Relaxed structures from a DFT study of Hf(MeCp)2Me(OMe) adsorbed on amorphous Si3N4 with 4.3 NH2 and 4.3 NH per nm²

They can include metastable forms and reference structures, such as a clean host or a free molecule. Learned potentials proposed many of the starting structures, and made any amorphous part.

The free adsorbate (C14H20HfO), relaxed in r2SCAN+rVV10:
36
C14H20HfO
Hf 0.047 0.329 -0.006
C 1.452 0.986 -1.98
C 2.346 0.347 -1.085
C 3.052 -0.948 -1.311
C 2.441 1.169 0.062
C 1.629 2.312 -0.127
C 1.018 2.199 -1.395
H 1.146 0.598 -2.942
H 2.444 -1.623 -1.914
H 3.27 -1.448 -0.366
H 4.001 -0.79 -1.83
H 3.033 0.952 0.937
H 1.493 3.117 0.579
H 0.336 2.908 -1.837
C -2.455 0.226 -0.369
C -2.273 -0.045 1.005
C -2.58 -1.328 1.709
C -1.739 1.13 1.593
C -1.595 2.114 0.592
C -2.027 1.548 -0.633
H -2.828 -0.472 -1.104
H -2.424 -1.227 2.782
H -1.949 -2.148 1.36
H -3.62 -1.622 1.546
H -1.48 1.238 2.635
H -1.22 3.116 0.732
H -2.057 2.043 -1.591
C 0.824 -0.36 1.997
H 0.092 -0.988 2.513
H 1.723 -0.968 1.851
H 1.094 0.45 2.683
C -0.661 -2.595 -1.231
O -0.041 -1.436 -0.786
H -0.317 -3.458 -0.648
H -0.425 -2.785 -2.285
H -1.754 -2.539 -1.135
